Relaxed structures from a DFT study of the reaction C4H9S* + H2 → BuSH + H* at a full inhibitor layer of butanethiol (bound by BuSH → C4H9S* + ½ H2; 5.6 per nm²) on bare TiN(100)

They can include metastable forms and reference structures, such as a clean host or a free molecule. Learned potentials proposed many of the starting structures, and made any amorphous part.

A slab (C40H90N80S10Ti80), relaxed in r2SCAN+rVV10 with the first 80 atoms held:
300
Lattice="13.3585 0 0 0 13.3585 0 0 0 30" pbc="T T F"
N 0 0 6
N 6.679 0 6
Ti 4.676 0.668 6
Ti 11.355 0.668 6
N 2.672 1.336 6
N 9.351 1.336 6
Ti 0.668 2.004 6
Ti 7.347 2.004 6
N 5.343 2.672 6
N 12.023 2.672 6
Ti 3.34 3.34 6
Ti 10.019 3.34 6
N 1.336 4.008 6
N 8.015 4.008 6
Ti 6.011 4.676 6
Ti 12.691 4.676 6
N 4.008 5.343 6
N 10.687 5.343 6
Ti 2.004 6.011 6
Ti 8.683 6.011 6
N 0 6.679 6
N 6.679 6.679 6
Ti 4.676 7.347 6
Ti 11.355 7.347 6
N 2.672 8.015 6
N 9.351 8.015 6
Ti 0.668 8.683 6
Ti 7.347 8.683 6
N 5.343 9.351 6
N 12.023 9.351 6
Ti 3.34 10.019 6
Ti 10.019 10.019 6
N 1.336 10.687 6
N 8.015 10.687 6
Ti 6.011 11.355 6
Ti 12.691 11.355 6
N 4.008 12.023 6
N 10.687 12.023 6
Ti 2.004 12.691 6
Ti 8.683 12.691 6
Ti 0 0 8.112
Ti 6.679 0 8.112
N 4.676 0.668 8.112
N 11.355 0.668 8.112
Ti 2.672 1.336 8.112
Ti 9.351 1.336 8.112
N 0.668 2.004 8.112
N 7.347 2.004 8.112
Ti 5.343 2.672 8.112
Ti 12.023 2.672 8.112
N 3.34 3.34 8.112
N 10.019 3.34 8.112
Ti 1.336 4.008 8.112
Ti 8.015 4.008 8.112
N 6.011 4.676 8.112
N 12.691 4.676 8.112
Ti 4.008 5.343 8.112
Ti 10.687 5.343 8.112
N 2.004 6.011 8.112
N 8.683 6.011 8.112
Ti 0 6.679 8.112
Ti 6.679 6.679 8.112
N 4.676 7.347 8.112
N 11.355 7.347 8.112
Ti 2.672 8.015 8.112
Ti 9.351 8.015 8.112
N 0.668 8.683 8.112
N 7.347 8.683 8.112
Ti 5.343 9.351 8.112
Ti 12.023 9.351 8.112
N 3.34 10.019 8.112
N 10.019 10.019 8.112
Ti 1.336 10.687 8.112
Ti 8.015 10.687 8.112
N 6.011 11.355 8.112
N 12.691 11.355 8.112
Ti 4.008 12.023 8.112
Ti 10.687 12.023 8.112
N 2.004 12.691 8.112
N 8.683 12.691 8.112
Ti 4.663 0.661 10.235
Ti 11.366 0.674 10.222
Ti 0.655 1.996 10.235
Ti 7.359 2.01 10.222
Ti 3.351 3.345 10.221
Ti 10.006 3.332 10.236
Ti 5.999 4.669 10.236
Ti 12.7 4.68 10.222
Ti 1.988 6.004 10.236
Ti 8.694 6.016 10.224
Ti 11.341 7.339 10.236
Ti 4.687 7.353 10.223
Ti 0.678 8.689 10.222
Ti 7.334 8.676 10.235
Ti 3.326 10.013 10.234
Ti 10.03 10.025 10.223
Ti 12.677 11.348 10.235
Ti 6.023 11.36 10.223
Ti 2.016 12.696 10.223
Ti 8.67 12.684 10.236
N 6.674 0.008 10.266
N 2.666 1.344 10.265
N 9.355 1.326 10.269
N 5.348 2.662 10.269
N 12.017 2.679 10.266
N 1.339 3.997 10.27
N 8.009 4.016 10.267
N 10.69 5.333 10.27
N 4.001 5.352 10.266
N 6.683 6.669 10.269
N 13.351 6.688 10.266
N 2.675 8.005 10.267
N 9.345 8.023 10.267
N 12.026 9.341 10.268
N 5.337 9.359 10.266
N 1.329 10.695 10.266
N 8.019 10.677 10.269
N 4.012 12.013 10.268
N 10.68 12.031 10.267
N 0.004 13.349 10.269
N 3.399 3.371 12.25
N 4.61 0.637 12.295
N 11.414 0.698 12.256
N 0.603 1.972 12.297
N 7.406 2.035 12.254
N 9.952 3.308 12.298
N 5.943 4.645 12.293
N 12.746 4.704 12.253
N 1.931 5.978 12.289
N 8.742 6.039 12.262
N 11.286 7.315 12.292
N 4.734 7.378 12.258
N 0.725 8.713 12.257
N 7.279 8.651 12.292
N 3.271 9.987 12.291
N 10.077 10.05 12.258
N 12.622 11.324 12.292
N 6.071 11.385 12.257
N 2.064 12.721 12.257
N 8.616 12.659 12.294
Ti 6.672 0.023 12.376
Ti 9.365 1.317 12.373
Ti 2.666 1.357 12.376
Ti 5.358 2.649 12.37
Ti 12.016 2.689 12.379
Ti 1.349 3.982 12.37
Ti 8.005 4.031 12.379
Ti 10.701 5.315 12.37
Ti 3.998 5.369 12.372
Ti 6.696 6.656 12.373
Ti 13.347 6.703 12.375
Ti 2.682 7.995 12.37
Ti 9.343 8.036 12.375
Ti 12.034 9.33 12.372
Ti 5.334 9.372 12.375
Ti 1.326 10.709 12.375
Ti 8.03 10.663 12.372
Ti 4.023 12 12.371
Ti 10.678 12.049 12.376
Ti 0.016 13.337 12.371
S 10.277 0.094 14.515
S 6.288 1.417 14.514
S 2.307 2.743 14.509
S 11.672 4.064 14.519
S 7.588 5.419 14.526
S 3.565 6.777 14.5
S 12.934 8.109 14.513
S 8.937 9.424 14.512
S 4.93 10.768 14.512
S 0.923 12.104 14.511
H 5.386 4.599 15.094
H 1.379 5.962 15.141
H 4.124 0.589 15.197
H 0.153 1.928 15.24
H 10.764 7.268 15.172
H 6.759 8.597 15.153
H 2.748 9.96 15.162
H 12.098 11.302 15.165
H 8.101 12.633 15.169
H 9.537 3.355 15.433
C 5.086 0.738 15.699
C 1.132 2.056 15.716
C 6.311 4.778 15.653
C 2.333 6.109 15.66
C 11.718 7.429 15.685
C 7.711 8.747 15.674
C 3.703 10.103 15.679
C 13.055 11.441 15.68
C 9.06 12.77 15.681
C 10.564 3.398 15.811
H 1.497 1.061 15.98
H 10.889 2.373 16.009
H 6.664 3.807 16.005
H 2.692 5.122 15.96
H 12.096 6.449 15.982
H 8.073 7.762 15.974
H 4.058 9.115 15.98
H 0.049 10.451 15.978
H 9.419 11.776 15.959
H 5.455 13.11 15.99
H 5.601 6.644 16.446
H 1.725 7.971 16.538
H 7.115 10.614 16.543
H 8.439 1.243 16.622
H 4.488 2.594 16.593
H 11.102 9.288 16.561
H 3.12 11.974 16.554
H 12.482 13.313 16.559
H 0.581 3.903 16.654
C 6.072 5.728 16.817
C 8.897 0.291 16.912
C 4.938 1.647 16.909
C 1.035 2.949 16.942
H 10.235 5.241 16.85
C 2.166 7.024 16.864
C 11.545 8.342 16.89
C 7.539 9.662 16.876
C 3.541 11.018 16.883
C 12.9 12.355 16.885
C 10.692 4.269 17.056
H 11.758 4.457 17.221
H 7.037 6.023 17.238
H 9.887 0.526 17.321
H 5.933 1.886 17.302
H 2.046 3.179 17.299
H 3.155 7.26 17.272
H 12.533 8.582 17.299
H 8.526 9.885 17.297
H 4.531 11.236 17.301
H 0.533 12.569 17.301
H 4.226 4.866 17.512
H 5.67 8.831 17.541
H 3.103 0.785 17.627
H 8.064 3.389 17.605
H 0.321 6.158 17.557
H 9.7 7.472 17.585
H 1.671 10.193 17.552
H 11.029 11.534 17.557
H 7.082 12.703 17.569
H 12.586 2.079 17.715
C 5.218 5.103 17.914
C 4.102 1.016 18.016
C 1.312 6.399 17.961
C 10.687 7.726 17.992
C 6.659 9.05 17.959
C 2.662 10.407 17.968
C 12.023 11.745 17.971
C 8.062 12.962 17.986
C 0.238 2.307 18.072
H 5.659 4.146 18.208
H 8.538 12.01 18.245
H 4.545 0.055 18.297
H 0.691 1.343 18.326
C 10.091 3.683 18.334
H 1.756 5.443 18.259
H 11.137 6.78 18.313
H 7.078 8.084 18.258
H 3.08 9.438 18.263
H 12.439 10.775 18.263
H 10.352 2.621 18.411
C 8.586 3.865 18.437
H 8.336 4.928 18.42
H 4.655 6.962 18.895
H 0.717 8.252 18.93
H 10.084 9.599 18.915
H 6.079 10.905 18.934
H 2.097 12.265 18.944
H 11.466 0.245 18.952
H 7.323 1.35 19.035
H 3.532 2.863 19.009
H 13.057 4.14 19.108
C 5.079 5.987 19.146
C 7.876 0.434 19.247
H 10.563 4.171 19.193
C 1.165 7.289 19.188
C 10.527 8.641 19.199
C 6.513 9.935 19.19
C 2.525 11.292 19.199
C 11.89 12.628 19.204
C 3.982 1.897 19.252
C 0.161 3.173 19.321
H 8.191 3.445 19.364
H 6.054 6.165 19.609
H 2.137 7.493 19.643
H 8.841 0.721 19.675
H 4.964 2.095 19.69
H 1.159 3.369 19.723
H 11.496 8.854 19.659
H 7.485 10.124 19.654
H 3.498 11.474 19.662
H 12.865 12.805 19.666
H 4.434 5.524 19.896
H 0.534 6.819 19.946
H 5.87 9.468 19.939
H 1.879 10.83 19.949
H 3.364 1.424 20.019
H 9.888 8.189 19.96
H 11.243 12.167 19.955
H 7.324 13.237 20.008
H 12.933 2.688 20.104

A slab (C36H82N80S9Ti80), relaxed in r2SCAN+rVV10 with the first 80 atoms held:
287
Lattice="13.3585 0 0 0 13.3585 0 0 0 30" pbc="T T F"
N 0 0 6
N 6.679 0 6
Ti 4.676 0.668 6
Ti 11.355 0.668 6
N 2.672 1.336 6
N 9.351 1.336 6
Ti 0.668 2.004 6
Ti 7.347 2.004 6
N 5.343 2.672 6
N 12.023 2.672 6
Ti 3.34 3.34 6
Ti 10.019 3.34 6
N 1.336 4.008 6
N 8.015 4.008 6
Ti 6.011 4.676 6
Ti 12.691 4.676 6
N 4.008 5.343 6
N 10.687 5.343 6
Ti 2.004 6.011 6
Ti 8.683 6.011 6
N 0 6.679 6
N 6.679 6.679 6
Ti 4.676 7.347 6
Ti 11.355 7.347 6
N 2.672 8.015 6
N 9.351 8.015 6
Ti 0.668 8.683 6
Ti 7.347 8.683 6
N 5.343 9.351 6
N 12.023 9.351 6
Ti 3.34 10.019 6
Ti 10.019 10.019 6
N 1.336 10.687 6
N 8.015 10.687 6
Ti 6.011 11.355 6
Ti 12.691 11.355 6
N 4.008 12.023 6
N 10.687 12.023 6
Ti 2.004 12.691 6
Ti 8.683 12.691 6
Ti 0 0 8.112
Ti 6.679 0 8.112
N 4.676 0.668 8.112
N 11.355 0.668 8.112
Ti 2.672 1.336 8.112
Ti 9.351 1.336 8.112
N 0.668 2.004 8.112
N 7.347 2.004 8.112
Ti 5.343 2.672 8.112
Ti 12.023 2.672 8.112
N 3.34 3.34 8.112
N 10.019 3.34 8.112
Ti 1.336 4.008 8.112
Ti 8.015 4.008 8.112
N 6.011 4.676 8.112
N 12.691 4.676 8.112
Ti 4.008 5.343 8.112
Ti 10.687 5.343 8.112
N 2.004 6.011 8.112
N 8.683 6.011 8.112
Ti 0 6.679 8.112
Ti 6.679 6.679 8.112
N 4.676 7.347 8.112
N 11.355 7.347 8.112
Ti 2.672 8.015 8.112
Ti 9.351 8.015 8.112
N 0.668 8.683 8.112
N 7.347 8.683 8.112
Ti 5.343 9.351 8.112
Ti 12.023 9.351 8.112
N 3.34 10.019 8.112
N 10.019 10.019 8.112
Ti 1.336 10.687 8.112
Ti 8.015 10.687 8.112
N 6.011 11.355 8.112
N 12.691 11.355 8.112
Ti 4.008 12.023 8.112
Ti 10.687 12.023 8.112
N 2.004 12.691 8.112
N 8.683 12.691 8.112
Ti 4.671 0.658 10.237
Ti 11.372 0.656 10.23
N 9.355 1.332 10.243
Ti 7.343 2.022 10.212
Ti 3.345 3.334 10.229
Ti 10.038 3.331 10.232
Ti 5.994 4.668 10.235
Ti 12.702 4.657 10.234
N 10.687 5.343 10.235
Ti 1.986 5.995 10.237
Ti 8.668 6.025 10.206
Ti 4.688 7.353 10.225
Ti 11.347 7.353 10.216
Ti 0.687 8.681 10.226
Ti 7.336 8.69 10.236
Ti 3.334 10.012 10.233
Ti 10.03 10.033 10.215
Ti 12.669 11.346 10.233
Ti 6.031 11.369 10.228
N 10.686 12.028 10.22
Ti 2.015 12.696 10.232
Ti 8.694 12.677 10.238
N 6.687 0.011 10.273
N 2.663 1.339 10.269
Ti 0.631 1.996 10.253
N 5.344 2.663 10.273
N 12.016 2.667 10.264
N 1.336 3.988 10.281
N 8.015 4.019 10.265
N 3.998 5.349 10.267
N 6.676 6.676 10.265
N 13.351 6.675 10.263
N 2.676 8 10.27
N 9.342 8.028 10.258
N 12.031 9.338 10.267
N 5.341 9.363 10.268
N 1.333 10.69 10.262
N 8.023 10.683 10.276
N 4.015 12.013 10.273
N 0.006 13.342 10.282
Ti 9.359 1.337 12.237
N 7.408 2.053 12.24
N 3.391 3.37 12.247
Ti 10.689 5.347 12.221
N 8.732 6.055 12.236
N 11.28 7.325 12.249
N 10.079 10.036 12.234
N 4.624 0.636 12.305
N 11.354 0.648 12.319
N 0.598 1.956 12.321
N 10.005 3.353 12.338
N 5.948 4.646 12.301
N 1.928 5.965 12.289
N 4.734 7.38 12.256
N 0.722 8.704 12.287
N 7.283 8.66 12.3
N 3.276 9.981 12.286
N 12.638 11.304 12.264
N 6.089 11.395 12.263
N 2.07 12.719 12.263
Ti 6.689 0.028 12.39
Ti 2.684 1.344 12.394
Ti 5.368 2.643 12.385
Ti 1.327 3.963 12.364
Ti 7.998 4.052 12.367
N 12.691 4.683 12.361
Ti 4 5.357 12.374
Ti 0.002 6.676 12.374
Ti 6.694 6.663 12.376
Ti 2.684 7.987 12.371
Ti 9.327 8.048 12.375
Ti 12.038 9.3 12.351
Ti 5.343 9.374 12.377
Ti 1.336 10.691 12.376
Ti 8.045 10.679 12.389
Ti 4.03 12.002 12.377
Ti 10.696 12.023 12.441
N 8.684 12.7 12.383
Ti 0.008 13.322 12.38
Ti 11.986 2.666 12.542
H 10.74 12.115 14.167
S 6.362 1.408 14.527
S 2.464 2.626 14.538
S 7.615 5.477 14.514
S 3.599 6.724 14.504
S 12.888 7.827 14.532
S 8.983 9.437 14.512
S 4.934 10.753 14.51
S 0.963 11.976 14.497
H 9.374 2.901 14.685
H 10.752 6.733 14.774
S 11.78 2.717 14.909
H 1.445 5.829 15.125
H 12.197 11.008 15.078
H 5.465 4.619 15.205
H 6.803 8.654 15.207
H 2.765 9.905 15.159
H 4.275 0.474 15.301
H 0.562 1.426 15.41
C 11.643 6.833 15.412
H 9.06 0.633 15.52
C 10.086 3.1 15.492
H 12.064 5.83 15.556
C 13.136 11.178 15.616
H 10.042 4.173 15.688
C 6.417 4.808 15.712
C 2.388 6.007 15.655
C 7.763 8.822 15.709
C 3.717 10.067 15.677
C 5.239 0.696 15.771
C 1.498 1.792 15.833
H 0.19 10.204 15.892
H 6.81 3.842 16.037
H 2.778 5.033 15.956
H 4.091 9.086 15.978
H 2.072 0.912 16.139
H 8.118 7.853 16.066
H 5.68 13.101 16.074
H 10.548 0.373 16.392
C 9.551 0.811 16.485
H 5.81 6.695 16.544
H 1.715 7.849 16.524
H 7.259 10.769 16.462
H 12.506 13.013 16.521
H 10.736 8.405 16.555
H 3.067 11.914 16.555
C 9.668 2.311 16.721
H 4.526 2.52 16.655
H 0.676 3.589 16.652
C 11.245 7.453 16.743
C 12.894 12.04 16.84
C 6.226 5.745 16.897
H 9.483 6.241 16.946
C 2.172 6.912 16.857
C 7.62 9.811 16.855
C 3.539 10.981 16.88
C 5.072 1.623 16.967
C 1.232 2.715 17.008
H 8.686 2.704 17.023
H 6.06 1.96 17.301
H 7.202 5.972 17.341
H 3.144 7.17 17.292
H 12.147 7.689 17.318
H 8.611 10.004 17.285
H 4.524 11.248 17.277
H 10.955 11.254 17.316
H 0.488 12.24 17.345
H 2.183 3.084 17.41
H 4.338 4.927 17.529
H 0.346 5.958 17.477
H 5.683 9.163 17.53
H 8.773 12.387 17.453
C 8.757 0.111 17.579
H 7.712 0.433 17.564
H 10.352 2.513 17.555
C 10.35 6.524 17.555
H 1.72 10.081 17.602
H 12.857 1.656 17.68
H 3.368 0.612 17.81
H 10.891 5.592 17.763
C 11.922 11.388 17.816
C 1.301 6.261 17.924
C 5.318 5.148 17.967
C 6.682 9.318 17.951
C 2.713 10.337 17.988
C 4.359 0.947 18.133
C 0.434 2.029 18.11
H 12.279 10.381 18.066
H 5.728 4.187 18.29
H 1.778 5.336 18.263
H 7.016 8.337 18.303
H 3.178 9.387 18.275
H 4.906 0.038 18.407
H 0.981 1.148 18.468
H 9.155 0.337 18.572
H 9.352 8.091 18.67
H 0.561 8.101 18.809
H 6.298 11.281 18.795
H 12.913 3.825 18.941
H 4.746 7.033 18.886
C 9.891 7.159 18.86
H 11.431 13.224 18.853
H 2.098 12.176 18.969
H 3.674 2.759 19.115
C 1.05 7.173 19.117
C 6.611 10.286 19.124
C 11.756 12.208 19.088
C 5.15 6.059 19.176
C 2.577 11.225 19.217
C 0.13 2.958 19.277
C 4.222 1.844 19.355
H 9.227 6.497 19.42
H 10.745 7.397 19.499
H 1.99 7.445 19.604
H 7.59 10.396 19.598
H 3.557 11.456 19.643
H 12.704 12.284 19.628
H 5.202 2.138 19.739
H 1.049 3.331 19.736
H 6.11 6.239 19.667
H 11.018 11.768 19.762
H 4.475 5.622 19.914
H 0.415 6.689 19.862
H 5.906 9.946 19.885
H 1.978 10.743 19.992
H 12.911 2.451 20.053
H 3.686 1.337 20.16

A slab (C40H90N80S10Ti80), relaxed in r2SCAN+rVV10 with the first 80 atoms held:
300
Lattice="13.3585 0 0 0 13.3585 0 0 0 30" pbc="T T F"
N 0 0 6
N 6.679 0 6
Ti 4.676 0.668 6
Ti 11.355 0.668 6
N 2.672 1.336 6
N 9.351 1.336 6
Ti 0.668 2.004 6
Ti 7.347 2.004 6
N 5.343 2.672 6
N 12.023 2.672 6
Ti 3.34 3.34 6
Ti 10.019 3.34 6
N 1.336 4.008 6
N 8.015 4.008 6
Ti 6.011 4.676 6
Ti 12.691 4.676 6
N 4.008 5.343 6
N 10.687 5.343 6
Ti 2.004 6.011 6
Ti 8.683 6.011 6
N 0 6.679 6
N 6.679 6.679 6
Ti 4.676 7.347 6
Ti 11.355 7.347 6
N 2.672 8.015 6
N 9.351 8.015 6
Ti 0.668 8.683 6
Ti 7.347 8.683 6
N 5.343 9.351 6
N 12.023 9.351 6
Ti 3.34 10.019 6
Ti 10.019 10.019 6
N 1.336 10.687 6
N 8.015 10.687 6
Ti 6.011 11.355 6
Ti 12.691 11.355 6
N 4.008 12.023 6
N 10.687 12.023 6
Ti 2.004 12.691 6
Ti 8.683 12.691 6
Ti 0 0 8.112
Ti 6.679 0 8.112
N 4.676 0.668 8.112
N 11.355 0.668 8.112
Ti 2.672 1.336 8.112
Ti 9.351 1.336 8.112
N 0.668 2.004 8.112
N 7.347 2.004 8.112
Ti 5.343 2.672 8.112
Ti 12.023 2.672 8.112
N 3.34 3.34 8.112
N 10.019 3.34 8.112
Ti 1.336 4.008 8.112
Ti 8.015 4.008 8.112
N 6.011 4.676 8.112
N 12.691 4.676 8.112
Ti 4.008 5.343 8.112
Ti 10.687 5.343 8.112
N 2.004 6.011 8.112
N 8.683 6.011 8.112
Ti 0 6.679 8.112
Ti 6.679 6.679 8.112
N 4.676 7.347 8.112
N 11.355 7.347 8.112
Ti 2.672 8.015 8.112
Ti 9.351 8.015 8.112
N 0.668 8.683 8.112
N 7.347 8.683 8.112
Ti 5.343 9.351 8.112
Ti 12.023 9.351 8.112
N 3.34 10.019 8.112
N 10.019 10.019 8.112
Ti 1.336 10.687 8.112
Ti 8.015 10.687 8.112
N 6.011 11.355 8.112
N 12.691 11.355 8.112
Ti 4.008 12.023 8.112
Ti 10.687 12.023 8.112
N 2.004 12.691 8.112
N 8.683 12.691 8.112
Ti 4.669 0.661 10.232
Ti 11.372 0.676 10.224
Ti 0.649 1.997 10.236
Ti 7.365 2.012 10.223
Ti 3.344 3.338 10.22
Ti 10.028 3.316 10.243
Ti 5.997 4.661 10.24
Ti 12.695 4.665 10.226
N 10.685 5.34 10.238
Ti 1.983 6.003 10.242
Ti 8.672 6.02 10.21
Ti 4.687 7.35 10.222
Ti 11.346 7.361 10.223
Ti 0.678 8.689 10.22
Ti 7.33 8.676 10.231
Ti 3.326 10.01 10.233
Ti 10.026 10.027 10.221
Ti 12.676 11.345 10.234
Ti 6.023 11.361 10.222
Ti 2.021 12.699 10.223
Ti 8.677 12.69 10.24
N 6.678 0.008 10.265
N 2.669 1.34 10.264
N 9.36 1.326 10.276
N 5.349 2.66 10.276
N 12.023 2.675 10.251
N 1.335 3.997 10.281
N 8.017 4.013 10.27
N 3.997 5.35 10.266
N 6.676 6.667 10.265
N 13.347 6.682 10.269
N 2.673 8.001 10.267
N 9.341 8.025 10.258
N 12.025 9.347 10.264
N 5.335 9.358 10.264
N 1.33 10.696 10.266
N 8.019 10.679 10.268
N 4.014 12.012 10.268
N 10.682 12.032 10.269
N 0.008 13.345 10.273
N 11.413 0.683 12.249
N 3.383 3.371 12.239
Ti 10.68 5.341 12.227
N 8.73 6.046 12.248
N 4.623 0.634 12.295
N 0.637 1.968 12.303
N 7.414 2.04 12.25
N 5.942 4.641 12.299
N 12.683 4.708 12.334
N 1.922 5.976 12.297
N 11.281 7.327 12.278
N 4.73 7.375 12.252
N 7.274 8.648 12.284
N 0.724 8.711 12.25
N 3.268 9.983 12.289
N 10.074 10.048 12.263
N 12.621 11.323 12.292
N 6.072 11.382 12.257
N 2.072 12.719 12.253
N 8.613 12.656 12.289
Ti 6.683 0.017 12.38
Ti 2.682 1.35 12.405
Ti 9.377 1.317 12.383
Ti 5.357 2.642 12.38
N 10.013 3.338 12.379
Ti 1.337 3.979 12.354
Ti 8.005 4.028 12.381
Ti 3.995 5.364 12.371
Ti 6.697 6.645 12.371
Ti 13.339 6.696 12.37
Ti 2.677 7.986 12.369
Ti 9.333 8.04 12.367
Ti 12.03 9.327 12.367
Ti 5.331 9.366 12.371
Ti 1.332 10.705 12.372
Ti 8.027 10.661 12.366
Ti 4.028 11.998 12.37
Ti 10.677 12.041 12.395
Ti 0.022 13.33 12.372
Ti 12.037 2.673 12.475
S 10.245 0.004 14.525
S 6.391 1.358 14.52
S 7.593 5.39 14.524
S 3.584 6.756 14.499
S 12.959 8.126 14.505
S 8.92 9.369 14.512
S 4.923 10.749 14.506
S 0.938 12.103 14.496
S 2.597 2.599 14.568
H 11.028 4.918 14.713
S 12.213 2.83 14.827
H 9.938 3.582 15.104
H 5.383 4.601 15.102
H 1.408 5.92 15.14
H 6.739 8.516 15.111
H 2.739 9.929 15.141
H 10.805 7.267 15.205
H 12.124 11.287 15.169
H 8.081 12.483 15.166
H 4.331 0.41 15.34
C 10.921 4.004 15.326
H 0.798 1.391 15.618
C 6.326 4.721 15.647
C 7.681 8.67 15.648
C 2.363 6.069 15.658
C 11.763 7.459 15.703
C 3.69 10.081 15.665
C 13.078 11.458 15.68
C 9.045 12.619 15.67
C 5.311 0.612 15.782
H 6.655 3.724 15.941
H 2.729 5.082 15.949
H 8.047 7.685 15.946
H 9.424 11.624 15.911
C 1.748 1.796 15.962
H 12.172 6.505 16.035
H 4.05 9.096 15.97
H 0.089 10.485 16.01
H 5.753 13.004 16.036
H 2.364 0.947 16.27
H 5.711 6.572 16.539
H 1.735 7.917 16.549
H 11.123 9.329 16.534
H 7.051 10.52 16.523
H 3.059 11.937 16.535
H 12.453 13.342 16.501
H 8.379 1.035 16.681
H 4.63 2.401 16.748
H 0.947 3.616 16.741
C 11.047 4.378 16.797
C 8.899 0.105 16.929
H 8.484 3.378 16.948
C 6.144 5.62 16.86
C 2.196 6.977 16.868
C 11.575 8.397 16.888
C 7.483 9.571 16.856
C 3.513 10.997 16.866
C 12.909 12.41 16.855
C 5.199 1.503 17.011
H 12.1 4.58 17.017
H 10.499 5.311 16.955
C 1.531 2.767 17.11
H 9.896 0.386 17.284
H 6.2 1.844 17.302
H 7.127 5.846 17.287
H 3.187 7.229 17.262
H 12.56 8.657 17.294
H 8.461 9.803 17.289
H 4.499 11.25 17.273
H 0.538 12.671 17.251
H 10.761 2.331 17.391
H 2.496 3.168 17.443
H 4.287 4.746 17.509
H 5.616 8.716 17.502
H 0.386 6.057 17.581
H 9.739 7.518 17.593
H 1.678 10.112 17.56
H 11.074 11.552 17.573
H 7.188 12.396 17.68
C 10.495 3.328 17.757
H 3.569 0.415 17.908
H 13.193 1.752 17.923
C 8.988 3.462 17.914
C 5.271 4.981 17.933
C 6.6 8.943 17.928
C 1.371 6.333 17.975
C 10.719 7.798 18.001
C 2.666 10.364 17.964
C 12.065 11.802 17.969
C 8.172 12.714 18.04
C 4.551 0.799 18.2
H 5.712 4.023 18.224
H 7.028 7.979 18.223
C 0.8 2.122 18.28
H 8.737 4.441 18.332
H 1.849 5.395 18.275
H 3.121 9.414 18.262
H 12.513 10.852 18.28
H 8.721 11.792 18.256
H 11.182 6.87 18.353
H 5.148 13.277 18.465
H 1.36 1.241 18.62
H 8.577 2.699 18.574
H 10.974 3.439 18.735
H 11.476 0.314 18.909
H 4.659 6.82 18.921
H 0.711 8.168 18.937
H 10.082 9.687 18.869
H 5.973 10.775 18.918
H 2.025 12.201 18.932
H 0.002 3.943 19.146
H 7.374 1.025 19.174
H 3.788 2.572 19.192
C 5.102 5.853 19.171
C 1.203 7.227 19.197
C 10.536 8.743 19.181
C 6.435 9.816 19.165
C 2.509 11.255 19.189
C 11.923 12.712 19.181
C 8.007 0.149 19.327
C 4.399 1.696 19.421
C 0.582 3.069 19.452
H 6.068 6.048 19.646
H 2.172 7.475 19.637
H 11.497 8.981 19.644
H 7.402 10.028 19.628
H 3.481 11.492 19.629
H 12.897 12.921 19.629
H 8.972 0.494 19.705
H 5.368 2.056 19.775
H 1.533 3.431 19.854
H 4.459 5.371 19.911
H 9.897 8.301 19.948
H 5.806 9.327 19.912
H 11.292 12.256 19.948
H 0.603 6.737 19.967
H 1.903 10.77 19.957
H 7.54 12.899 20.105
H 3.921 1.163 20.246
H 0.043 2.577 20.264
